Relaxed point defects in AgLaOS (P4/nmm)

Each is one defect in a periodic cell, named by the atoms that it adds and removes. Nearby atoms may have rearranged, and its site needn't be the most stable one. Unless it was free, the lattice is the bulk crystal's, which may come from another functional.

One Ag vacancy (Ag15La16O16S16, charge -1), loosely relaxed in r2SCAN:
63
Lattice="-8.1368 -8.1368 0 8.1368 -8.1368 0 0 -8.1368 9.1004" pbc="T T T"
Ag -0.885 -15.11 0.041
Ag 2.024 -14.239 0.005
Ag 1.021 -9.18 0.026
Ag 5.095 -9.154 0.006
Ag -6.98 -9.007 0.049
Ag -3.159 -9.034 0.005
Ag -1.027 -7.126 0.011
Ag 1.022 -5.076 0.004
S -1.02 -9.159 1.736
S 3.063 -9.162 1.731
S 7.139 -9.144 1.716
S -1.018 -5.082 1.732
S 3.049 -5.095 1.747
S -1.039 -13.209 1.769
S 3.101 -13.18 1.841
S -5.067 -9.188 1.767
La -3.047 -15.255 3.315
La 1.024 -15.25 3.331
La -7.121 -11.185 3.316
La -3.046 -11.189 3.315
La 1.012 -11.194 3.309
La 5.096 -11.181 3.314
La -3.052 -7.123 3.312
La 1.004 -7.131 3.315
O 1.019 -17.281 4.537
O -1.01 -15.254 4.536
O 3.051 -11.181 4.548
O 7.116 -11.19 4.549
O 1.015 -9.163 4.548
O 5.083 -9.155 4.546
O -1.028 -7.122 4.546
O 3.043 -7.129 4.541
O 1.01 -5.091 4.543
O 3.055 -15.248 4.559
O -3.058 -13.226 4.559
O 1.025 -13.217 4.559
O 5.089 -13.22 4.55
O -5.09 -11.195 4.558
O -1.015 -11.189 4.556
O -3.054 -9.152 4.554
La -1.018 -17.287 5.785
La 3.043 -17.291 5.785
La -5.092 -13.229 5.765
La -1.019 -13.229 5.782
La 3.059 -13.209 5.787
La 7.113 -13.222 5.788
La -1.03 -9.16 5.784
La 3.052 -9.155 5.792
S 0.994 -19.293 7.332
S -7.173 -15.298 7.258
S -3.031 -15.272 7.328
S -3.051 -19.318 7.363
S 5.085 -15.264 7.368
S 1.017 -15.246 7.355
S -3.075 -11.2 7.381
S 0.999 -11.177 7.372
Ag 2.904 -19.482 9.048
Ag -3.037 -21.352 9.088
Ag -0.911 -19.439 9.097
Ag -5.085 -19.298 9.074
Ag 3.049 -15.264 9.093
Ag -3.199 -13.388 9.062
Ag -1.044 -11.206 9.095
